Relaxed structures: amorphous SiO2/HfO2 with an oxide layer of 75% Sn and 25% B

Each slab has the added oxide between SiO2 below and HfO2 above. Learned potentials melted, quenched and relaxed it. DFT then relaxed only its middle, for up to 12 steps.

A slab (B2Hf24O111Si24Sn6), relaxed in r2SCAN:
167
Lattice="10.5 0 0 0 10.5 0 0 0 29" pbc="T T F"
O 1.002 2.716 5.206
O 2.278 7.878 5.227
O 2.104 0.169 5.268
O 9.487 4.816 5.323
O 1.642 5.239 5.334
O 3.65 2.209 5.471
O 10.461 9.365 5.53
Si 0.465 4.179 5.748
Si 2.14 1.703 5.82
Si 1.547 9.244 5.809
O 4.192 6.049 5.913
Si 2.596 6.413 5.932
O 9.032 7.354 5.913
O 7.857 9.764 5.876
O 6.905 5.936 5.971
O 5.622 3.816 6.07
O 6.033 1.217 6.242
Si 8.516 5.862 6.184
Si 9.152 8.893 6.342
Si 4.952 2.414 6.418
Si 5.515 5.344 6.585
Si 6.982 0.121 6.945
O 0.287 3.91 7.338
O 1.738 9.137 7.413
O 2.01 1.713 7.456
O 2.138 6.531 7.487
O 8.753 5.523 7.748
O 6.092 9.52 7.775
O 8.085 0.843 7.928
O 4.447 2.524 7.969
O 9.304 9.105 7.977
O 5.449 5.414 8.221
O 3.814 0.083 8.336
Si 2.284 7.912 8.31
Si 9.769 4.477 8.438
Si 3.244 1.565 8.499
O 3.886 8.082 8.558
Si 4.805 9.402 8.746
Si 8.809 10.262 9.046
O 8.938 3.428 9.332
O 0.199 5.379 9.433
O 1.591 7.965 9.742
Si 5.464 5.097 9.825
O 2.686 2.117 9.858
O 9.977 0.281 10.067
O 7.731 9.598 10.126
O 5.144 9.576 10.291
O 6.949 4.771 10.421
O 4.401 4.015 10.46
O 4.939 6.489 10.465
Si 8.302 3.877 10.779
Si 3.037 3.256 10.937
Si 0.463 5.211 11.017
O 1.757 4.229 11.167
Si 6.493 9.592 11.168
Si 1.622 7.961 11.355
O 7.895 2.599 11.6
O 9.511 4.681 11.569
Si 10.468 0.178 11.67
O 0.867 6.589 11.776
Si 4.7 7.264 11.83
O 3.213 7.917 11.885
O 0.776 9.242 11.863
O 1.093 1.286 12.02
O 6.159 8.167 12.023
O 6.396 0.199 12.271
O 3.19 2.356 12.27
O 9.243 0.363 12.701
B 1.962 1.984 12.806
Sn 7.598 1.432 13.149
O 5.093 6.348 13.133
O 6.108 2.635 13.787
O 3.488 4.442 13.807
Sn 5.445 4.427 13.914
O 1.646 2.446 14.047
O 7.396 5.434 13.975
Sn 6.729 7.368 14.02
O 8.221 8.719 14.245
Si 2.361 3.746 14.755
O 5.477 8.664 14.944
O 10.22 7.547 15.006
O 7.356 0.766 15.147
O 1.191 4.798 15.077
B 9.288 8.503 15.155
O 3.003 6.938 15.547
O 8.206 3.259 15.709
O 3.086 0.195 15.794
O 5.627 5.041 15.815
Sn 7.935 5.238 16.03
O 7.392 7.171 16.015
O 3.246 3.281 16.077
Sn 1.013 6.475 16.135
Hf 6.916 9.311 16.222
O 9.166 9.404 16.242
Si 7.366 2.001 16.25
Hf 3.506 8.867 16.384
Hf 4.054 1.548 16.847
Sn 4.063 5.691 16.825
O 5.925 2.305 16.905
O 9.851 5.528 17.065
O 5.244 10.101 17.145
O 1.576 8.213 17.206
O 4.764 7.526 17.419
O 8.069 1.183 17.535
O 2.167 5.474 17.679
O 0.52 1.353 17.807
O 7.551 4.822 17.919
Hf 9.721 10.423 17.959
O 7.134 8.733 18.206
O 3.228 9.517 18.519
O 3.347 1.929 18.633
O 4.555 5.035 18.722
O 9.997 8.56 18.798
Hf 9.713 4.915 19.028
Hf 5.042 8.755 19.05
Hf 1.612 8.464 19.248
Hf 1.613 1.724 19.383
Hf 7.376 1.69 19.519
Hf 6.512 5.136 19.485
O 8.717 3.235 19.56
Hf 2.668 5.437 19.625
O 8.642 0.047 19.71
O 8.54 6.341 19.741
O 3.294 7.272 19.746
Hf 8.246 8.354 19.747
O 0.964 3.643 19.823
O 0.806 6.495 19.853
O 6.042 3.234 20.022
O 6.016 7.081 20.012
O 0.957 10.35 19.952
O 5.893 10.417 19.984
O 1.986 1.619 21.614
O 7.233 1.615 21.602
O 1.989 5.117 21.62
O 7.236 5.122 21.604
O 1.986 8.612 21.613
O 7.234 8.614 21.608
O 4.706 1.608 21.802
O 9.962 1.618 21.803
O 4.712 5.111 21.811
O 9.963 5.114 21.808
O 4.71 8.608 21.808
O 9.961 8.616 21.802
Hf 0.579 3.366 22.102
Hf 5.822 3.36 22.086
Hf 0.58 6.865 22.099
Hf 5.829 6.861 22.096
Hf 0.577 10.365 22.093
Hf 5.824 10.36 22.091
Hf 3.242 1.607 23.198
Hf 8.489 1.615 23.187
Hf 3.245 5.108 23.204
Hf 8.489 5.114 23.19
Hf 3.242 8.606 23.199
Hf 8.492 8.615 23.19
O 1.95 3.359 23.577
O 4.394 3.354 23.621
O 7.197 3.367 23.553
O 9.637 3.363 23.623
O 1.95 6.867 23.576
O 4.394 6.856 23.626
O 7.199 6.866 23.57
O 9.639 6.867 23.617
O 1.95 10.364 23.565
O 4.393 10.357 23.624
O 7.198 10.37 23.56
O 9.639 10.365 23.616

A slab (B2Hf24O111Si24Sn6), relaxed in r2SCAN:
167
Lattice="10.5 0 0 0 10.5 0 0 0 29" pbc="T T F"
O 3.56 4.599 5.117
O 1.228 3.155 5.32
O 5.62 2.829 5.444
O 6.222 5.467 5.371
O 1.014 5.761 5.47
O 0.452 0.403 5.715
O 6.392 0.08 5.828
Si 5.069 4.354 5.764
Si 2.032 4.522 5.769
O 8.871 6.285 5.785
O 6.923 8.059 5.893
O 0.21 8.219 5.975
Si 7.275 6.494 6.126
Si 0.953 1.858 6.281
Si 10.4 6.647 6.271
Si 6.131 1.59 6.396
Si 10.399 9.663 6.648
Si 7.186 9.444 6.707
O 8.786 9.761 6.818
O 2.431 1.623 6.891
O 7.603 1.926 6.955
O 10.278 2.245 7.335
O 4.848 4.446 7.371
O 2.263 4.556 7.381
O 5.017 1.381 7.549
O 8.531 4.134 7.71
O 7.056 6.276 7.718
Si 8.781 2.547 7.842
O 0.083 6.417 7.882
Si 3.51 1.493 8.083
O 0.661 9.747 8.093
O 6.623 9.384 8.242
Si 3.548 4.322 8.34
Si 7.683 5.137 8.649
O 3.064 0.186 8.892
O 3.448 2.837 8.987
Si 1.745 9.833 9.301
O 8.649 2.124 9.39
Si 10.274 6.229 9.438
O 3.696 5.367 9.539
O 6.612 4.443 9.608
O 8.746 5.797 9.66
O 2.458 8.419 9.733
Si 6.456 9.328 9.836
O 0.757 5.119 10.082
O 7.299 0.094 10.293
O 10.366 7.589 10.346
O 4.908 9.306 10.265
Si 7.918 1.492 10.697
O 7.069 8.054 10.666
O 1.115 10.481 10.666
Si 3.639 8.523 10.873
Si 3.893 5.472 11.145
O 6.643 2.403 11.172
Si 6.558 4.014 11.173
O 4.04 7.061 11.417
O 5.165 4.634 11.691
Si 1.022 4.821 11.669
O 8.986 1.337 11.89
O 2.617 4.864 11.918
Si 10.291 7.529 11.964
O 0.388 3.453 12.146
O 7.844 4.456 12.097
O 3.021 9.4 12.099
Si 1.507 10.002 12.188
Si 7.2 8.13 12.286
O 0.386 6.114 12.478
O 8.742 7.473 12.544
O 0.487 8.806 12.588
O 6.872 9.618 12.765
Sn 9.423 2.7 13.227
O 6.41 7.003 13.157
O 1.371 0.588 13.355
Sn 7.95 5.667 13.701
O 7.743 2.066 14.274
O 9.336 4.405 14.377
Sn 6.986 0.049 14.491
O 6.243 4.857 14.543
Si 1.393 1.111 14.913
O 0.141 2.244 14.865
O 8.654 9.8 15.037
O 3.829 6.668 15.181
O 5.621 1.22 15.303
O 2.798 1.791 15.26
O 8.009 6.918 15.284
O 0.557 7.684 15.312
Sn 5.787 6.792 15.365
O 5.773 8.886 15.369
Sn 6.375 3.134 15.558
Hf 2.032 6.593 15.925
O 0.956 0.052 16.058
Hf 9.382 8.326 16.101
Hf 9.837 3.636 16.315
O 0.985 4.942 16.487
O 7.866 3.849 16.626
B 5.243 9.25 16.646
O 4.023 9.843 16.708
Sn 4.041 1.338 16.796
O 4.935 3.159 16.931
O 6.14 6.198 17.198
O 9.872 2.08 17.684
O 6.039 8.942 17.691
O 9.493 9.549 17.727
O 9.298 7.031 17.787
O 2.088 7.136 17.795
Hf 0.517 0.38 18.008
O 2.371 1.504 17.999
O 9.576 4.582 18.149
O 5.657 1.073 18.323
Hf 7.701 5.683 18.271
Hf 0.816 5.528 18.621
O 2.742 4.635 18.827
O 0.91 9.387 19.344
O 7.553 4.016 19.402
O 5.013 4.561 19.415
B 3.897 5.274 19.352
Hf 5.959 9.897 19.425
Hf 5.907 2.759 19.523
Hf 9.307 8.305 19.51
Hf 2.265 2.719 19.625
Hf 9.3 2.926 19.561
Hf 2.526 8.23 19.594
O 4.057 9.375 19.741
O 0.555 1.506 19.941
O 0.608 3.995 19.904
O 3.773 6.524 19.916
O 7.906 6.74 19.933
O 7.793 9.426 19.898
O 7.644 1.64 20.047
O 0.601 6.896 20.029
O 4.074 1.949 20.113
O 2.372 2.786 21.676
O 5.874 2.789 21.673
O 9.366 2.792 21.677
O 2.388 8.035 21.669
O 5.881 8.038 21.669
O 9.373 8.04 21.676
O 2.377 0.26 21.865
O 5.88 0.263 21.864
O 9.379 0.262 21.868
O 2.38 5.508 21.869
O 5.88 5.51 21.872
O 9.38 5.514 21.879
Hf 0.627 1.376 22.159
Hf 4.128 1.377 22.154
Hf 7.628 1.381 22.157
Hf 0.632 6.623 22.159
Hf 4.132 6.626 22.156
Hf 7.628 6.629 22.161
Hf 2.378 4.04 23.262
Hf 5.877 4.04 23.262
Hf 9.375 4.041 23.266
Hf 2.382 9.288 23.254
Hf 5.881 9.291 23.254
Hf 9.379 9.293 23.259
O 0.622 2.744 23.632
O 4.127 2.746 23.629
O 7.621 2.748 23.634
O 0.637 7.994 23.626
O 4.135 7.997 23.627
O 7.625 7.999 23.634
O 0.632 5.186 23.691
O 4.126 5.189 23.687
O 7.627 5.191 23.691
O 0.63 10.435 23.685
O 4.129 10.439 23.679
O 7.631 10.441 23.682

A slab (B2Hf24O111Si24Sn6), relaxed in r2SCAN:
167
Lattice="10.5 0 0 0 10.5 0 0 0 29" pbc="T T F"
O 8.038 7.598 5.222
O 9.515 9.741 5.245
O 1.297 8.131 5.308
O 1.614 5.299 5.425
O 1.598 0.231 5.472
O 8.597 4.931 5.607
O 2.584 2.646 5.721
O 6.602 9.758 5.701
Si 0.568 9.525 5.805
Si 8.099 9.102 5.852
Si 1.216 6.733 6.148
O 4.185 0.449 6.183
O 0.085 3.268 6.22
Si 1.607 3.85 6.229
Si 8.619 6.443 6.186
Si 2.69 1.112 6.304
O 10.165 6.702 6.587
Si 9.147 3.828 6.683
O 7.977 2.748 6.849
Si 5.559 10.349 6.841
O 0.426 9.484 7.431
O 2.138 6.81 7.483
O 8.351 9.051 7.464
O 6.371 1.012 7.588
O 7.773 6.522 7.559
O 2.039 4.202 7.748
O 2.243 1.185 7.874
O 9.152 0.88 8.049
Si 7.746 1.691 8.044
O 5.19 9.317 8.072
O 9.245 4.48 8.191
Si 9.56 9.828 8.219
Si 2.451 5.575 8.496
Si 8.066 5.465 8.739
O 4.051 5.562 8.741
O 6.657 4.666 8.818
O 2.996 9.832 9.311
Si 2.219 0.737 9.386
O 7.641 2.239 9.548
Si 5.254 4.835 9.623
Si 4.574 9.675 9.592
O 9.547 9.202 9.697
O 1.558 5.842 9.792
O 8.64 6.236 9.991
O 0.848 0.534 10.223
O 5.148 0.605 10.224
O 4.892 3.374 10.223
O 2.915 1.852 10.324
Si 4.436 1.956 10.854
O 5.623 5.804 10.874
O 4.558 8.614 10.859
Si 8.122 1.947 11.06
Si 9.114 9.484 11.225
O 8.249 0.338 11.284
O 9.442 2.827 11.387
Si 1.492 5.96 11.395
Si 8.928 6.603 11.516
Si 1.108 0.131 11.812
O 2.587 7.063 11.847
O 8.424 8.127 11.771
O 10.486 6.394 11.853
O 2.461 9.78 11.931
O 6.887 2.436 11.962
O 1.78 4.47 11.953
Si 3.39 8.463 12.028
O 10.386 9.663 12.203
O 7.94 5.601 12.333
Si 6.328 5.86 12.317
O 4.372 1.97 12.503
Sn 0.447 3.192 12.562
O 1.153 1.416 12.763
O 6.044 7.285 13
O 5.643 4.798 13.345
O 3.812 8.504 13.617
Sn 6.493 3.087 13.732
B 4.189 1.588 13.831
O 0.182 4.061 14.237
O 3.231 0.8 14.319
Sn 5.014 7.048 14.617
O 8.205 0.359 14.836
O 5.144 2.066 14.75
O 8.094 3.201 14.759
O 3.437 6.081 15.238
O 7.885 7.166 15.377
Hf 3.49 9.675 15.423
B 0.043 3.994 15.579
Sn 8.166 9.096 15.743
O 5.335 8.71 15.759
O 5.843 5.821 16.119
Sn 8.444 1.837 16.158
O 10.337 2.729 16.234
O 0.149 5.128 16.281
O 9.98 9.025 16.338
O 2.114 8.938 16.465
Si 7.319 6.296 16.667
O 4.216 0.16 17.066
Hf 3.904 5.628 17.084
O 7.008 2.619 17.345
O 7.313 10.037 17.253
O 8.048 5.088 17.393
Hf 5.173 1.858 17.632
O 4.386 3.725 17.588
O 2.064 6.689 17.832
O 7.149 7.493 17.795
O 1.835 3.738 17.912
O 4.501 7.344 17.909
Hf 0.606 8.777 17.861
O 9.181 1.297 18.036
Hf 5.597 9.073 17.997
O 1.35 0.326 18.099
Hf 0.5 2.156 18.217
Sn 0.527 5.35 18.209
O 10.013 7.001 18.55
O 5.916 0.456 18.87
O 9.855 3.804 18.989
Hf 7.882 3.899 19.119
O 9.339 9.284 19.203
Hf 7.874 0.276 19.332
O 3.98 1.919 19.322
Hf 2.852 0.2 19.493
Hf 3.102 3.758 19.516
O 4.09 5.462 19.463
Hf 3.144 7.279 19.507
Hf 8.301 7.489 19.508
O 4.116 9.153 19.502
O 1.653 8.881 19.843
O 7.279 5.607 19.931
O 6.873 8.929 19.898
O 1.547 2.063 19.978
O 7.266 2.174 19.98
O 1.589 5.436 19.992
O 2.87 0.285 21.587
O 8.121 0.285 21.591
O 2.868 3.785 21.589
O 8.12 3.785 21.593
O 2.871 7.285 21.586
O 8.122 7.284 21.591
O 0.342 0.285 21.779
O 5.593 0.285 21.784
O 0.341 3.786 21.784
O 5.59 3.783 21.783
O 0.342 7.286 21.783
O 5.595 7.284 21.782
Hf 1.456 2.036 22.07
Hf 6.708 2.035 22.076
Hf 1.456 5.536 22.07
Hf 6.707 5.533 22.074
Hf 1.458 9.035 22.068
Hf 6.709 9.034 22.073
Hf 4.121 0.283 23.173
Hf 9.373 0.283 23.174
Hf 4.12 3.783 23.174
Hf 9.371 3.784 23.177
Hf 4.121 7.284 23.17
Hf 9.371 7.285 23.176
O 2.825 2.037 23.545
O 2.824 5.539 23.544
O 8.075 5.536 23.549
O 2.826 9.038 23.543
O 8.076 9.037 23.548
O 0.019 2.033 23.597
O 5.267 2.034 23.6
O 8.077 2.037 23.55
O 0.018 5.535 23.598
O 5.266 5.533 23.596
O 0.019 9.035 23.596
O 5.267 9.033 23.596

A slab (B2Hf24O111Si24Sn6), relaxed in r2SCAN:
167
Lattice="10.5 0 0 0 10.5 0 0 0 29" pbc="T T F"
O 3.55 8.438 5.103
O 6.117 7.909 5.164
O 8.722 7.001 5.335
O 0.806 8.001 5.297
O 2.307 5.9 5.544
Si 2.321 7.546 5.725
O 5.354 0.035 5.762
O 6.654 5.325 5.805
Si 4.986 8.916 5.789
Si 7.18 6.887 5.895
O 6.625 2.439 6.166
Si 10.06 7.42 6.201
O 7.717 10.283 6.63
Si 6.469 0.862 6.687
O 0.992 3.598 6.738
Si 6.401 3.985 6.747
Si 1.484 5.181 6.792
O 0.138 6.085 6.962
O 4.889 4.062 7.317
O 2.421 7.739 7.339
O 9.618 8.591 7.253
O 7.299 7.582 7.38
O 4.834 8.659 7.395
Si 8.091 9.01 7.618
O 7.447 4.266 7.947
O 2.571 5.163 8.018
Si 1.266 2.675 8.072
O 0.709 1.144 8.185
Si 3.432 8.661 8.19
O 2.777 10.134 8.182
O 6.251 1.048 8.311
O 2.889 2.609 8.264
Si 3.678 4.028 8.384
O 7.689 9.341 9.103
Si 1.577 0.261 9.221
O 0.793 3.372 9.486
Si 7.472 4.766 9.456
Si 6.872 0.152 9.589
O 3.755 8.304 9.74
O 6.249 5.839 9.773
O 4.144 4.202 9.916
O 8.919 5.308 9.862
O 0.264 10.071 9.994
O 8.154 0.915 10.266
O 2.16 1.29 10.377
O 6.768 3.617 10.434
O 5.706 10.008 10.547
Si 5.506 4.649 10.651
Si 9.626 0.448 10.843
Si 1.189 2.543 10.851
Si 4.54 8.942 11.028
Si 9.345 6.033 11.246
O 9.161 7.662 11.319
O 10.325 1.829 11.354
O 0.414 5.706 11.458
O 3.508 9.793 11.932
O 1.785 3.572 11.978
O 4.984 7.659 11.95
O 5.222 5.023 12.171
O 9.305 10.085 12.188
Si 1.544 5.135 12.425
O 2.875 6.05 12.398
O 8.352 5.641 12.503
Si 4.44 6.326 12.739
Sn 8.361 7.562 13.136
B 9.344 0.093 13.435
O 2.444 1.163 13.438
Si 3.247 10.249 13.463
O 8.81 1.28 13.776
O 7.079 8.83 13.827
O 1.027 5.194 13.973
O 2.316 9.123 14.203
O 4.831 6.381 14.296
O 4.63 10.249 14.334
O 9.963 9.781 14.37
O 9.424 7.1 14.73
Sn 2.234 2.286 15.041
O 0.232 2.691 14.971
O 4.221 2.671 14.986
Si 9.277 2.022 15.162
Hf 6.032 9.349 15.412
O 7.984 2.944 15.537
Si 1.362 5.504 15.506
O 2.383 6.786 15.693
B 10.098 10.075 15.693
Sn 5.983 2.603 15.76
O 2.195 4.167 16.053
Sn 2.468 8.889 16.121
O 6.552 0.666 16.223
O 9.589 0.725 16.218
Sn 4.48 6.132 16.225
O 2.069 0.673 16.26
O 5.893 4.586 16.349
O 4.467 8.202 16.255
O 7.402 8.006 16.451
O 0.201 9.062 16.474
Hf 9.399 7.341 16.591
O 0.257 5.713 16.692
O 5.781 2.549 17.908
O 3.289 5.719 17.885
O 8.315 6.072 18.009
O 0.599 2.582 18.109
O 3.104 2.592 18.115
O 5.716 6.311 18.052
O 2.732 9.534 18.059
O 5.692 9.592 18.133
Sn 1.834 0.929 18.245
O 8.198 2.645 18.203
Hf 1.847 4.24 18.246
O 8.256 9.615 18.231
Hf 6.888 4.395 18.264
Hf 6.952 0.809 18.403
Hf 6.869 7.961 18.486
O 10.37 7.735 18.865
O 0.25 0.546 19.434
Hf 9.609 2.578 19.534
O 0.264 4.556 19.514
Hf 4.428 2.591 19.622
Hf 4.265 6.18 19.645
Hf 4.192 9.492 19.605
Hf 9.59 9.456 19.64
O 5.508 4.37 19.715
Hf 9.512 6.075 19.668
O 5.506 0.873 19.835
O 2.968 0.819 20.027
O 5.456 7.873 19.97
O 8.287 0.872 20.082
O 2.938 4.348 20.053
O 8.216 4.39 20.051
O 2.986 7.782 20.104
O 8.163 7.792 20.135
O 4.113 2.588 21.735
O 9.362 2.585 21.733
O 4.114 6.077 21.733
O 9.363 6.082 21.733
O 4.117 9.578 21.729
O 9.369 9.579 21.733
O 1.583 2.58 21.924
O 6.834 2.582 21.927
O 1.585 6.079 21.924
O 6.835 6.08 21.93
O 1.589 9.581 21.932
O 6.84 9.579 21.922
Hf 2.7 0.832 22.214
Hf 7.952 0.832 22.21
Hf 2.704 4.331 22.216
Hf 7.952 4.331 22.216
Hf 2.704 7.829 22.211
Hf 7.955 7.83 22.215
Hf 0.114 2.581 23.318
Hf 5.365 2.58 23.32
Hf 0.117 6.08 23.319
Hf 5.366 6.078 23.321
Hf 0.116 9.579 23.32
Hf 5.368 9.578 23.313
O 1.26 0.832 23.743
O 4.069 0.833 23.685
O 6.51 0.827 23.735
O 9.317 0.834 23.686
O 1.264 4.328 23.741
O 4.07 4.338 23.694
O 6.514 4.327 23.745
O 9.321 4.338 23.691
O 1.265 7.828 23.741
O 4.073 7.831 23.684
O 6.515 7.832 23.742
O 9.323 7.832 23.691

A slab (B2Hf24O111Si24Sn6), relaxed in r2SCAN:
167
Lattice="10.5 0 0 0 10.5 0 0 0 29" pbc="T T F"
O 10.174 3.996 5.157
O 0.719 6.55 5.224
O 10.313 9.225 5.317
O 9.475 1.37 5.548
O 7.575 3.194 5.458
O 2.319 4.42 5.535
O 6.128 1.006 5.634
O 4.923 3.544 5.809
Si 0.816 5 5.789
Si 9.132 2.937 5.865
Si 0.765 8.012 5.928
O 2.261 8.677 5.988
Si 6.217 2.586 6.135
O 4.152 6.164 6.077
Si 10.264 0.127 6.201
O 5.412 8.695 6.211
Si 3.755 4.588 6.308
O 3.888 0.28 6.388
O 1.303 0.606 6.417
Si 5.433 10.312 6.529
Si 2.505 10.096 6.79
Si 4.936 7.294 6.954
O 0.504 5.069 7.387
O 6.242 6.45 7.401
O 9.269 3.171 7.469
O 0.287 7.834 7.472
O 9.679 10.195 7.664
O 6.409 2.52 7.761
O 8.171 8.088 7.822
O 3.454 4.271 7.871
O 6.099 10.469 8.011
Si 9.619 8.668 8.222
Si 9.75 4.507 8.254
O 4.032 7.667 8.258
O 8.523 5.543 8.38
Si 7.463 6.754 8.393
O 2.544 9.824 8.382
Si 6.594 1.3 8.822
O 8.15 1.122 9.2
Si 3.307 8.719 9.256
Si 3.147 4.372 9.483
O 0.229 1.394 9.73
O 10.28 4.024 9.685
O 2.137 5.622 9.682
O 6.78 7.169 9.755
O 2.274 3.074 9.925
O 9.538 9.297 9.891
Si 9.365 0.621 10.12
O 4.373 9.524 10.082
O 5.827 1.197 10.239
O 10.406 7.089 10.318
O 2.281 8.069 10.286
Si 0.71 2.848 10.367
O 4.479 4.607 10.433
Si 1.48 6.713 10.64
Si 5.332 10.346 11.022
Si 6.743 7.625 11.292
Si 9.656 8.176 11.283
O 6.419 9.211 11.465
O 9.058 0.665 11.661
O 8.28 7.54 11.772
O 0.424 2.918 11.927
Si 5.069 5.031 11.935
O 5.801 6.509 11.95
O 1.43 6.39 12.194
O 4.567 0.407 12.307
O 6.117 3.905 12.488
O 10.325 8.85 12.557
O 1.551 0.677 12.998
O 3.856 5.234 12.957
Sn 10.21 1.51 13.147
O 3.445 8.596 13.072
B 4.988 0.765 13.528
O 8.426 2.727 13.522
Sn 2.8 6.829 13.512
Si 6.811 3.005 13.667
O 6.04 1.574 13.764
B 9.755 9.152 13.864
Sn 2.364 9.914 14.183
O 9.685 10.429 14.282
O 4.238 0.317 14.603
O 9.436 8.134 14.672
O 0.038 2.578 14.962
O 2.315 5.571 15.057
O 1.953 8.157 15.133
O 3.949 3.382 15.216
O 6.827 3.641 15.171
O 9.212 5.397 15.347
Sn 8.804 3.526 15.531
O 4.828 6.082 15.458
Si 3.745 4.9 15.64
O 2.064 0.747 15.911
Hf 3.958 1.681 16.137
O 7.04 7.541 16.193
Hf 8.912 7.103 16.252
Hf 2.035 6.84 16.733
Sn 0.792 2.177 16.758
Sn 5.48 7.052 17.138
O 9.021 2.266 17.177
O 0.586 4.156 17.22
O 3.296 5.052 17.218
O 5.496 1.45 17.273
O 0.22 7.369 17.289
O 3.636 7.877 17.37
O 2.9 2.231 17.762
O 8.734 8.663 18.039
O 8.72 5.553 18.103
O 5.617 5.443 18.401
O 5.683 8.759 18.465
O 0.527 1.555 18.681
O 1.879 6.308 18.811
O 1.884 9.368 18.82
Hf 0.173 5.112 18.888
Hf 0.05 8.646 19.021
Hf 5.659 1.764 19.152
Hf 8.88 1.799 19.198
O 7.145 3.105 19.291
Hf 3.535 5.192 19.268
Hf 3.728 8.824 19.26
O 7.18 0.506 19.426
Hf 7.4 5.219 19.474
Hf 7.434 8.922 19.468
Hf 2.26 2.052 19.599
O 1.805 3.908 19.7
O 4.273 0.26 19.852
O 4.347 3.301 19.866
O 9.63 3.607 19.899
O 9.634 10.337 19.891
O 4.18 6.998 19.97
O 10.067 6.984 19.953
O 7.09 7.065 20.006
O 3.133 1.785 21.517
O 8.384 1.787 21.521
O 3.125 5.271 21.52
O 8.375 5.271 21.521
O 3.132 8.774 21.519
O 8.384 8.774 21.52
O 0.408 1.776 21.712
O 5.659 1.78 21.714
O 0.401 5.273 21.716
O 5.651 5.279 21.721
O 0.408 8.771 21.708
O 5.654 8.775 21.715
Hf 4.543 0.029 22.003
Hf 9.794 0.023 22.002
Hf 4.537 3.527 22.006
Hf 9.784 3.523 22.007
Hf 4.537 7.026 22.007
Hf 9.789 7.022 22.004
Hf 1.875 1.776 23.099
Hf 7.126 1.779 23.104
Hf 1.87 5.271 23.103
Hf 7.121 5.276 23.107
Hf 1.874 8.771 23.099
Hf 7.124 8.776 23.101
O 0.727 0.021 23.526
O 3.166 0.028 23.468
O 5.977 0.027 23.529
O 8.417 0.028 23.468
O 0.72 3.523 23.533
O 3.161 3.525 23.477
O 5.97 3.527 23.536
O 8.411 3.527 23.483
O 0.723 7.024 23.532
O 3.162 7.024 23.474
O 5.973 7.031 23.537
O 8.414 7.024 23.472
